Relaxed structures from a DFT study of interstitial H at the intrinsic stacking fault on (111) in GaN (F-43m)

They can include metastable forms and reference structures, such as a clean host or a free molecule. Learned potentials proposed many of the starting structures, and made any amorphous part.

A guest at one site (Ga96HN96, charge +1), relaxed in r2SCAN:
193
Lattice="9.543 -5.5097 0 0 11.0193 0 0 0 20.7713" pbc="T T T"
Ga 6.363 -0.002 -0.001
Ga 3.181 5.507 -0.001
N 7.95 -2.762 1.947
N 3.184 -0.004 1.947
N 1.594 2.748 1.947
N 7.954 2.746 1.945
N 4.779 2.753 1.947
N 0.001 5.492 1.942
N 6.36 5.506 1.947
N 1.59 8.256 1.945
N 4.765 8.263 1.947
N 0.001 11.013 1.945
N 6.363 -0.006 1.953
N 3.181 5.504 1.953
Ga 4.773 -0.922 2.591
Ga 7.952 -0.928 2.59
Ga 0.001 1.832 2.574
Ga 3.191 1.835 2.575
Ga 6.365 1.83 2.591
Ga 1.592 4.582 2.59
Ga 4.772 4.587 2.591
Ga 7.95 4.584 2.572
Ga 0.001 7.325 2.566
Ga 3.18 7.34 2.591
Ga 6.353 7.345 2.575
Ga 1.594 10.093 2.572
N 4.77 -0.923 4.547
N 7.952 -0.935 4.546
N 0.001 1.827 4.536
N 3.202 1.838 4.531
N 6.367 1.829 4.547
N 1.592 4.575 4.546
N 4.774 4.586 4.547
N 7.953 4.581 4.534
N 0.001 7.303 4.519
N 3.177 7.339 4.547
N 6.343 7.348 4.531
N 1.591 10.09 4.534
Ga 1.622 0.927 5.118
Ga 7.922 6.437 5.118
Ga 0.001 9.124 5.1
Ga 6.359 -1.841 5.19
Ga 4.78 0.91 5.191
Ga 7.949 0.898 5.186
Ga 0.001 3.665 5.188
Ga 3.186 3.669 5.19
Ga 6.359 3.664 5.187
Ga 1.595 6.408 5.186
Ga 4.764 6.42 5.191
Ga 3.185 9.173 5.187
N 6.365 -1.852 7.144
N 1.602 0.91 7.109
N 4.769 0.909 7.145
N 7.952 0.903 7.139
N 0.001 3.659 7.145
N 3.179 3.658 7.144
N 6.362 3.667 7.142
N 1.592 6.413 7.139
N 4.776 6.419 7.145
N 7.942 6.419 7.109
N 0.001 9.112 7.086
N 3.182 9.177 7.142
Ga 0.001 10.957 7.297
Ga 7.955 -2.756 7.798
Ga 3.19 -0.015 7.8
Ga 6.361 -0.012 7.792
Ga 4.77 2.746 7.797
Ga 7.933 2.731 7.787
Ga 1.589 2.754 7.798
Ga 0.001 5.5 7.794
Ga 3.183 5.498 7.792
Ga 6.355 5.495 7.8
Ga 1.612 8.24 7.787
Ga 4.774 8.255 7.797
H 0 0.492 9.057
N 4.77 -2.75 9.743
N 7.951 -2.76 9.746
N 3.181 0.007 9.747
N 6.366 0.004 9.738
N 1.593 2.75 9.746
N 4.774 2.759 9.743
N 7.955 2.764 9.73
N 0.001 5.506 9.74
N 3.178 5.514 9.738
N 6.363 5.516 9.747
N 1.589 8.273 9.73
N 0 0.065 9.978
Ga 3.183 -1.833 10.399
Ga 6.357 -1.825 10.396
Ga 4.785 0.924 10.397
Ga 7.956 0.918 10.392
Ga 0.001 3.674 10.404
Ga 3.187 3.684 10.396
Ga 6.361 3.677 10.399
Ga 1.588 6.428 10.392
Ga 4.759 6.433 10.397
Ga 0.001 9.152 10.395
Ga 1.676 0.965 10.494
Ga 7.868 6.475 10.494
N 3.182 -1.828 12.34
N 6.363 -1.827 12.339
N 4.775 0.925 12.34
N 7.955 0.929 12.334
N 0 3.677 12.346
N 3.181 3.682 12.339
N 6.362 3.682 12.34
N 1.589 6.439 12.334
N 4.769 6.434 12.34
N 0 9.199 12.33
N 7.933 -4.576 12.402
N 1.611 0.934 12.402
Ga 4.773 -2.749 12.991
Ga 7.949 -2.732 13.018
Ga 0 0.011 13.008
Ga 3.2 0 13.017
Ga 6.366 0.01 12.99
Ga 1.595 2.778 13.018
Ga 4.771 2.761 12.991
Ga 7.953 2.764 12.99
Ga 0 5.52 12.989
Ga 3.177 5.519 12.99
Ga 6.344 5.51 13.017
Ga 1.591 8.274 12.99
N 4.774 -2.75 14.935
N 0 0.004 14.945
N 6.365 0.006 14.934
N 4.77 2.759 14.935
N 7.954 2.762 14.932
N 0 5.517 14.934
N 3.179 5.516 14.934
N 1.59 8.271 14.932
N 7.952 -2.745 14.953
N 3.189 0.001 14.952
N 1.591 2.765 14.953
N 6.355 5.511 14.952
Ga 6.361 -3.669 15.593
Ga 1.593 -0.915 15.59
Ga 4.779 -0.916 15.592
Ga 7.954 -0.908 15.592
Ga 0 1.842 15.594
Ga 3.183 1.841 15.593
Ga 6.362 1.842 15.583
Ga 1.59 4.602 15.592
Ga 4.764 4.593 15.592
Ga 7.951 4.595 15.59
Ga 0 7.353 15.584
Ga 3.182 7.352 15.583
N 6.361 -3.672 17.537
N 1.591 -0.918 17.534
N 4.775 -0.917 17.536
N 7.954 -0.915 17.536
N 0 1.837 17.537
N 3.183 1.838 17.537
N 6.363 1.839 17.529
N 1.59 4.595 17.536
N 4.768 4.592 17.536
N 7.952 4.592 17.534
N 0 7.348 17.53
N 3.181 7.349 17.529
Ga 7.952 -4.591 18.178
Ga 3.183 -1.835 18.176
Ga 6.364 -1.835 18.181
Ga 1.592 0.919 18.178
Ga 4.774 0.92 18.178
Ga 7.953 0.921 18.177
Ga 0.001 3.674 18.178
Ga 3.18 3.674 18.181
Ga 6.361 3.674 18.176
Ga 1.591 6.431 18.177
Ga 4.77 6.429 18.178
Ga 0.001 9.183 18.176
N 6.362 -1.838 20.129
N 1.592 0.915 20.127
N 4.774 0.917 20.127
N 7.953 0.915 20.126
N 0.001 3.668 20.125
N 3.182 3.671 20.129
N 6.363 3.672 20.124
N 1.591 6.425 20.126
N 4.77 6.427 20.127
N 7.952 6.425 20.127
N 0.001 9.18 20.125
N 3.181 9.181 20.124
Ga 7.952 -2.758 20.766
Ga 3.184 -0.002 20.765
Ga 1.592 2.752 20.766
Ga 4.775 2.754 20.766
Ga 7.952 2.751 20.763
Ga 0.001 5.503 20.763
Ga 6.36 5.507 20.765
Ga 1.592 8.261 20.763
Ga 4.769 8.264 20.766
Ga 0.001 11.016 20.763

A guest at one site (Ga96HN96, charge +1), relaxed in r2SCAN:
193
Lattice="9.543 -5.5097 0 0 11.0193 0 0 0 20.7713" pbc="T T T"
Ga 9.532 0.001 0.001
Ga 4.757 2.753 0
Ga 4.761 8.264 0.001
H 0.939 0.549 1.522
N 0.113 0.072 1.916
N 7.969 2.776 1.946
N 6.382 5.523 1.946
N 4.767 -2.748 1.954
N 7.929 -2.731 1.954
N 3.169 -0.002 1.961
N 6.358 0.018 1.951
N 9.541 0.003 1.954
N 1.577 2.755 1.961
N 4.769 2.76 1.953
N 3.189 5.507 1.951
N 1.593 8.242 1.954
Ga 6.35 -3.658 2.612
Ga 4.78 -0.911 2.607
Ga 7.941 -0.889 2.61
Ga 3.183 1.844 2.616
Ga 6.357 1.846 2.605
Ga 1.595 4.605 2.607
Ga 4.772 4.593 2.605
Ga 7.901 4.568 2.62
Ga 0.001 7.338 2.612
Ga 3.195 7.332 2.61
Ga 9.497 -3.543 2.682
Ga 1.675 10.007 2.682
N 6.368 1.85 4.549
N 4.78 4.6 4.549
N 7.976 4.612 4.536
N 6.363 -3.665 4.554
N 9.541 -3.655 4.586
N 1.6 -0.919 4.586
N 4.775 -0.91 4.553
N 7.954 -0.908 4.555
N 3.183 1.844 4.556
N 1.594 4.6 4.553
N 0.001 7.353 4.554
N 3.185 7.352 4.555
Ga 7.947 -4.576 5.221
Ga 3.202 -1.839 5.23
Ga 6.365 -1.827 5.211
Ga 1.599 0.93 5.218
Ga 4.777 0.927 5.208
Ga 7.953 0.927 5.212
Ga 0.003 3.703 5.23
Ga 3.186 3.683 5.208
Ga 6.365 3.682 5.206
Ga 1.594 6.436 5.211
Ga 4.774 6.434 5.212
Ga 0.005 9.18 5.221
N 4.774 0.926 7.15
N 3.183 3.681 7.15
N 6.368 3.683 7.145
N 7.952 -4.586 7.155
N 3.186 -1.831 7.163
N 6.363 -1.83 7.152
N 1.592 0.926 7.155
N 7.953 0.926 7.153
N 0.001 3.684 7.163
N 1.591 6.436 7.152
N 4.772 6.434 7.153
N -0.001 9.19 7.155
Ga 4.776 -2.75 7.813
Ga 7.953 -2.747 7.81
Ga 0.001 0.007 7.81
Ga 3.184 0.009 7.809
Ga 6.363 0.006 7.807
Ga 1.594 2.763 7.809
Ga 4.774 2.763 7.803
Ga 7.952 2.76 7.809
Ga 0 5.521 7.813
Ga 3.181 5.517 7.807
Ga 6.361 5.516 7.809
Ga 1.592 8.27 7.81
N 3.18 0.006 9.75
N 6.36 0.005 9.749
N 1.59 2.76 9.75
N 4.771 2.761 9.746
N 7.95 2.76 9.75
N 3.179 5.515 9.749
N 6.36 5.514 9.75
N 9.541 -5.504 9.75
N 4.771 -2.75 9.752
N 7.951 -2.75 9.751
N 9.541 0.007 9.752
N 1.588 8.27 9.751
Ga 7.95 -4.586 10.398
Ga 3.179 -1.831 10.397
Ga 6.36 -1.831 10.399
Ga 9.541 -1.831 10.398
Ga 1.589 0.924 10.398
Ga 4.77 0.925 10.397
Ga 7.949 0.924 10.399
Ga 3.18 3.679 10.397
Ga 6.359 3.678 10.398
Ga 9.54 3.678 10.398
Ga 1.589 6.433 10.399
Ga 4.769 6.432 10.399
N 7.947 -4.588 12.343
N 3.175 -1.832 12.343
N 6.357 -1.833 12.344
N 9.538 -1.834 12.343
N 1.585 0.922 12.343
N 4.767 0.923 12.343
N 7.947 0.921 12.344
N 3.177 3.677 12.343
N 6.357 3.677 12.343
N 9.537 3.677 12.343
N 1.586 6.431 12.344
N 4.766 6.432 12.344
Ga 9.538 -5.506 12.984
Ga 4.765 -2.751 12.984
Ga 7.947 -2.751 12.985
Ga 3.176 0.004 12.985
Ga 6.356 0.004 12.987
Ga 9.538 0.002 12.984
Ga 1.586 2.758 12.985
Ga 4.766 2.759 12.986
Ga 7.947 2.758 12.985
Ga 3.176 5.513 12.987
Ga 6.356 5.513 12.985
Ga 1.585 8.268 12.985
N 7.944 -2.754 14.936
N 3.173 0.003 14.936
N 6.354 0.002 14.938
N 9.535 -0.002 14.935
N 1.583 2.757 14.936
N 4.764 2.757 14.938
N 7.944 2.755 14.936
N 3.173 5.511 14.938
N 6.353 5.512 14.936
N 9.535 5.511 14.936
N 1.581 8.266 14.936
N 4.76 8.268 14.935
Ga 9.535 -3.671 15.574
Ga 4.763 -0.916 15.578
Ga 7.943 -0.918 15.577
Ga 3.174 1.839 15.577
Ga 6.353 1.838 15.579
Ga 9.534 1.833 15.571
Ga 1.582 4.592 15.578
Ga 4.762 4.593 15.579
Ga 7.943 4.592 15.572
Ga 3.171 7.348 15.577
Ga 6.349 7.35 15.571
Ga 1.583 10.103 15.574
N 9.532 -3.673 17.531
N 4.759 -0.917 17.533
N 7.941 -0.92 17.532
N 3.172 1.838 17.533
N 6.351 1.836 17.534
N 9.532 1.826 17.525
N 1.58 4.59 17.533
N 4.76 4.592 17.534
N 7.941 4.591 17.529
N 3.168 7.347 17.532
N 6.342 7.352 17.525
N 1.58 10.101 17.531
Ga 9.532 3.658 18.142
Ga 7.928 6.436 18.142
Ga 6.349 -1.834 18.172
Ga 9.531 -1.835 18.17
Ga 1.584 0.921 18.16
Ga 4.761 0.918 18.173
Ga 7.94 0.915 18.171
Ga 3.17 3.674 18.173
Ga 6.349 3.672 18.17
Ga 1.58 6.425 18.172
Ga 4.756 6.429 18.171
Ga 3.171 9.182 18.17
N 6.349 -1.836 20.129
N 9.529 -1.836 20.128
N 1.566 0.911 20.133
N 4.755 0.917 20.131
N 7.94 0.914 20.128
N 9.528 3.646 20.108
N 3.166 3.669 20.131
N 6.349 3.672 20.128
N 1.579 6.426 20.129
N 4.756 6.429 20.128
N 7.916 6.438 20.108
N 3.169 9.18 20.128
Ga 9.48 5.48 20.614
Ga 7.939 -2.745 20.768
Ga 3.175 -0.01 20.768
Ga 6.349 0 20.769
Ga 7.933 2.744 20.76
Ga 1.573 2.764 20.768
Ga 3.169 5.508 20.769
Ga 6.337 5.508 20.76
Ga 1.587 8.258 20.768

A guest at one site (Ga96HN96, charge +1), relaxed in r2SCAN:
193
Lattice="9.543 -5.5097 0 0 11.0193 0 0 0 20.7713" pbc="T T T"
Ga 7.948 -2.742 0.007
Ga 3.177 -0.019 0.008
Ga 6.349 -0.006 0.001
Ga 9.533 0 0.002
Ga 4.756 2.748 0.002
Ga 1.571 2.764 0.008
Ga 3.167 5.505 0.001
Ga 1.597 8.257 0.007
Ga 4.765 8.259 0.002
H 0.512 0.297 1.279
N 6.365 0.008 1.949
N 4.772 2.757 1.95
N 7.962 2.764 1.939
N 3.187 5.512 1.949
N 6.373 5.517 1.939
N 4.775 -2.752 1.951
N 7.956 -2.75 1.957
N 3.181 -0.001 1.958
N 1.588 2.759 1.958
N 0.002 5.515 1.951
N 1.595 8.268 1.957
N 0.071 0.043 2.163
Ga 6.363 -3.668 2.608
Ga 4.786 -0.917 2.608
Ga 7.952 -0.902 2.608
Ga 3.185 1.841 2.612
Ga 6.363 1.842 2.602
Ga 1.597 4.607 2.608
Ga 4.775 4.592 2.602
Ga 7.934 4.583 2.596
Ga 0.003 7.348 2.608
Ga 3.193 7.341 2.608
Ga 9.541 -3.57 2.706
Ga 1.677 -0.968 2.706
N 6.369 1.845 4.545
N 4.781 4.597 4.545
N 7.97 4.603 4.535
N 6.37 -3.67 4.55
N 1.617 -0.923 4.614
N 4.782 -0.914 4.552
N 7.96 -0.909 4.553
N 3.186 1.841 4.553
N 0.007 1.865 4.614
N 1.597 4.601 4.552
N 0.005 7.354 4.55
N 3.19 7.351 4.553
Ga 7.954 -4.584 5.217
Ga 3.211 -1.843 5.236
Ga 6.372 -1.832 5.206
Ga 1.604 0.928 5.23
Ga 4.78 0.924 5.203
Ga 7.957 0.927 5.205
Ga 0.007 3.705 5.236
Ga 3.188 3.681 5.203
Ga 6.371 3.681 5.199
Ga 1.598 6.438 5.206
Ga 4.779 6.43 5.205
Ga 0.005 9.184 5.217
N 6.369 -1.834 7.149
N 4.777 0.923 7.147
N 7.956 0.924 7.148
N 3.186 3.679 7.147
N 6.368 3.679 7.142
N 1.594 6.435 7.149
N 4.777 6.431 7.148
N 7.955 -4.589 7.156
N 3.194 -1.836 7.169
N 1.598 0.924 7.166
N 0.005 3.687 7.169
N 0.002 9.187 7.156
Ga 4.783 -2.755 7.809
Ga 7.957 -2.75 7.806
Ga 0.004 0.004 7.807
Ga 3.19 0.005 7.808
Ga 6.367 0.003 7.8
Ga 1.597 2.763 7.808
Ga 4.776 2.76 7.797
Ga 7.954 2.759 7.803
Ga 0.003 5.523 7.809
Ga 3.185 5.515 7.8
Ga 6.364 5.512 7.803
Ga 1.595 8.269 7.806
N 7.953 -2.753 9.748
N 0.001 0.002 9.749
N 3.184 0.003 9.75
N 6.363 0.002 9.744
N 1.593 2.759 9.75
N 4.773 2.758 9.742
N 7.952 2.757 9.746
N 3.181 5.512 9.744
N 6.362 5.511 9.746
N 1.591 8.267 9.748
N 4.775 -2.754 9.751
N 0 5.515 9.751
Ga 7.952 -4.59 10.39
Ga 3.182 -1.834 10.39
Ga 6.363 -1.833 10.392
Ga 1.592 0.921 10.391
Ga 4.774 0.922 10.391
Ga 7.951 0.921 10.392
Ga 0.001 3.676 10.39
Ga 3.183 3.676 10.391
Ga 6.362 3.675 10.389
Ga 1.592 6.43 10.392
Ga 4.771 6.429 10.392
Ga -0.001 9.184 10.39
N 6.358 -1.835 12.339
N 9.54 -1.839 12.336
N 1.588 0.919 12.338
N 4.77 0.92 12.338
N 7.949 0.917 12.339
N 3.18 3.674 12.338
N 6.359 3.673 12.336
N 9.539 3.672 12.337
N 1.588 6.427 12.339
N 4.767 6.428 12.339
N 7.948 6.428 12.337
N 3.176 9.184 12.336
Ga 7.948 -2.755 12.973
Ga 3.179 0.001 12.974
Ga 6.358 0 12.979
Ga 9.539 -0.004 12.973
Ga 1.588 2.755 12.974
Ga 4.77 2.756 12.977
Ga 7.948 2.753 12.974
Ga 3.177 5.51 12.979
Ga 6.357 5.509 12.974
Ga 9.539 5.51 12.972
Ga 1.587 8.264 12.973
Ga 4.765 8.266 12.973
N 7.943 -2.758 14.927
N 3.175 0 14.929
N 6.355 -0.003 14.933
N 9.536 -0.012 14.925
N 7.945 2.75 14.927
N 1.586 2.753 14.929
N 4.769 2.755 14.93
N 3.173 5.508 14.933
N 6.352 5.509 14.927
N 9.536 5.507 14.926
N 1.581 8.261 14.927
N 4.756 8.267 14.925
Ga 9.536 -3.673 15.556
Ga 4.763 -0.919 15.572
Ga 7.943 -0.923 15.57
Ga 3.18 1.838 15.561
Ga 6.355 1.833 15.571
Ga 9.535 1.821 15.551
Ga 1.584 4.588 15.572
Ga 4.763 4.59 15.571
Ga 7.942 4.587 15.553
Ga 3.17 7.344 15.57
Ga 6.343 7.35 15.551
Ga 1.585 10.098 15.556
N 9.531 -3.677 17.518
N 4.758 -0.919 17.528
N 7.94 -0.929 17.525
N 3.183 1.84 17.52
N 6.353 1.832 17.527
N 9.531 1.804 17.506
N 1.581 4.584 17.528
N 4.761 4.589 17.527
N 7.942 4.587 17.516
N 3.164 7.344 17.525
N 6.326 7.355 17.506
N 1.579 10.096 17.518
Ga 1.602 0.927 18.115
Ga 9.533 3.626 18.093
Ga 7.905 6.445 18.093
Ga 6.347 -1.835 18.17
Ga 9.532 -1.837 18.167
Ga 4.766 0.914 18.172
Ga 7.937 0.904 18.166
Ga 3.172 3.673 18.172
Ga 6.347 3.667 18.164
Ga 1.583 6.417 18.17
Ga 4.75 6.425 18.166
Ga 3.173 9.177 18.167
N 6.354 -1.844 20.125
N 9.532 -1.84 20.122
N 1.568 0.908 20.113
N 4.752 0.912 20.127
N 7.94 0.908 20.12
N 9.527 3.623 20.078
N 3.164 3.663 20.127
N 6.349 3.668 20.119
N 1.578 6.428 20.125
N 4.755 6.425 20.12
N 7.9 6.442 20.078
N 3.171 9.178 20.122
Ga 9.475 5.473 20.315
Ga 7.923 2.735 20.765
Ga 6.328 5.497 20.765

A guest at one site (Ga96HN96, charge +1), relaxed in r2SCAN:
193
Lattice="9.543 -5.5097 0 0 11.0193 0 0 0 20.7713" pbc="T T T"
Ga 4.772 -2.755 0
Ga 7.953 -2.754 -0.001
Ga 0.001 0 0
Ga 3.182 0 -0.001
Ga 6.362 0.001 0.002
Ga 1.591 2.755 -0.001
Ga 4.773 2.755 -0.001
Ga 7.954 2.755 0.001
Ga 0.001 5.509 0
Ga 3.182 5.509 0.002
Ga 6.363 5.51 0.001
Ga 1.592 8.263 -0.001
N 3.184 0.002 1.949
N 1.594 2.756 1.949
N 4.777 2.758 1.949
N 4.773 -2.753 1.951
N 7.954 -2.753 1.95
N 0.003 0.001 1.95
N 6.364 0.002 1.952
N 7.956 2.756 1.952
N 0.003 5.509 1.951
N 3.184 5.51 1.952
N 6.365 5.512 1.952
N 1.593 8.264 1.95
Ga 6.363 -3.67 2.589
Ga 1.595 -0.918 2.587
Ga 4.774 -0.916 2.592
Ga 7.955 -0.917 2.593
Ga 0.003 1.839 2.587
Ga 3.188 1.84 2.585
Ga 6.366 1.839 2.594
Ga 1.594 4.592 2.592
Ga 4.776 4.593 2.594
Ga 7.955 4.592 2.59
Ga 0.003 7.345 2.589
Ga 3.184 7.347 2.593
N 6.362 -3.668 4.544
N 1.597 -0.916 4.543
N 4.775 -0.915 4.547
N 7.956 -0.917 4.548
N 0.006 1.84 4.543
N 3.194 1.844 4.538
N 6.369 1.84 4.549
N 1.596 4.592 4.547
N 4.779 4.595 4.549
N 7.958 4.594 4.546
N 0.005 7.343 4.544
N 3.185 7.348 4.548
Ga 7.951 -4.584 5.169
Ga 3.187 -1.836 5.184
Ga 6.365 -1.832 5.186
Ga 1.607 0.927 5.156
Ga 4.779 0.922 5.184
Ga 7.957 0.919 5.186
Ga 0.004 3.677 5.184
Ga 3.188 3.677 5.184
Ga 6.368 3.676 5.189
Ga 1.596 6.427 5.186
Ga 4.775 6.431 5.186
Ga 0.006 9.177 5.169
N 7.961 -4.583 7.133
N 3.187 -1.835 7.142
N 6.366 -1.833 7.142
N 1.623 0.936 7.121
N 4.779 0.923 7.142
N 7.96 0.921 7.144
N 0.004 3.677 7.142
N 3.189 3.676 7.142
N 6.372 3.678 7.149
N 1.596 6.429 7.142
N 4.778 6.432 7.144
N 0.012 9.185 7.133
Ga 0.042 0.024 7.651
Ga 4.778 -2.752 7.787
Ga 7.956 -2.745 7.78
Ga 3.197 -0.002 7.774
Ga 6.367 0.004 7.782
Ga 1.597 2.769 7.774
Ga 4.779 2.759 7.786
Ga 7.961 2.752 7.781
Ga 0.006 5.513 7.787
Ga 3.187 5.511 7.782
Ga 6.364 5.517 7.781
Ga 1.601 8.262 7.78
H 8.567 4.945 9.407
N 7.945 -2.72 9.736
N 3.156 -0.01 9.731
N 6.35 0.01 9.734
N 1.57 2.737 9.731
N 4.773 2.755 9.739
N 7.967 2.763 9.745
N 9.427 5.442 9.686
N 0 5.513 9.739
N 3.184 5.493 9.734
N 6.377 5.517 9.745
N 1.617 8.24 9.736
N 4.775 8.262 9.739
Ga 6.345 -1.814 10.393
Ga 9.538 -1.822 10.395
Ga 1.643 0.948 10.409
Ga 4.767 0.923 10.388
Ga 7.944 0.911 10.389
Ga 3.183 3.666 10.388
Ga 6.358 3.67 10.403
Ga 1.602 6.401 10.393
Ga 4.761 6.423 10.389
Ga 3.191 9.171 10.395
Ga 7.863 -4.477 10.466
Ga 0.055 9.047 10.466
N 6.357 -1.836 12.337
N 9.536 -1.837 12.337
N 1.567 0.904 12.319
N 4.758 0.914 12.331
N 7.945 0.916 12.334
N 3.172 3.663 12.331
N 6.358 3.67 12.343
N 1.588 6.422 12.337
N 4.767 6.422 12.334
N 3.178 9.177 12.337
N 7.942 -4.582 12.367
N 0.003 9.168 12.367
Ga 7.946 -2.736 13.012
Ga 3.177 -0.011 12.989
Ga 6.353 0 12.989
Ga 9.538 0.001 12.99
Ga 4.763 2.749 12.99
Ga 7.938 2.743 13.004
Ga 1.58 2.756 12.989
Ga 3.177 5.501 12.989
Ga 6.345 5.502 13.004
Ga 9.53 5.502 12.999
Ga 1.604 8.249 13.012
Ga 4.77 8.258 12.99
N 7.948 -2.752 14.945
N 3.173 -0.002 14.927
N 6.356 -0.001 14.931
N 9.539 -0.002 14.932
N 1.585 2.748 14.927
N 4.767 2.752 14.932
N 7.948 2.751 14.94
N 3.178 5.504 14.931
N 6.357 5.507 14.94
N 9.538 5.507 14.933
N 1.591 8.259 14.945
N 4.768 8.261 14.932
Ga 9.539 -3.675 15.589
Ga 4.767 -0.921 15.584
Ga 7.947 -0.914 15.591
Ga 3.177 1.834 15.585
Ga 6.356 1.834 15.589
Ga 9.54 1.832 15.592
Ga 1.586 4.588 15.584
Ga 4.766 4.587 15.589
Ga 7.948 4.588 15.591
Ga 3.182 7.339 15.591
Ga 6.357 7.345 15.592
Ga 1.587 10.098 15.589
N 9.541 -3.675 17.531
N 4.768 -0.919 17.527
N 7.95 -0.917 17.533
N 3.179 1.835 17.528
N 6.36 1.835 17.532
N 9.542 1.834 17.533
N 1.588 4.588 17.527
N 4.77 4.589 17.532
N 7.952 4.59 17.532
N 3.181 7.343 17.533
N 6.36 7.345 17.533
N 1.589 10.1 17.531
Ga 6.359 -1.837 18.18
Ga 9.541 -1.837 18.179
Ga 1.589 0.917 18.18
Ga 4.769 0.917 18.179
Ga 7.95 0.918 18.183
Ga 3.179 3.671 18.179
Ga 6.361 3.672 18.181
Ga 1.59 6.425 18.18
Ga 4.771 6.425 18.183
Ga 7.951 6.427 18.181
Ga -0.001 9.181 18.181
Ga 3.18 9.181 18.179
N 7.953 -4.591 20.127
N 3.181 -1.837 20.126
N 6.361 -1.836 20.127
N 1.591 0.918 20.126
N 4.772 0.918 20.126
N 7.953 0.918 20.129
N 0 3.673 20.126
N 3.182 3.673 20.126
N 6.364 3.674 20.127
N 1.591 6.426 20.127
N 4.772 6.427 20.129
N 0.001 9.182 20.127
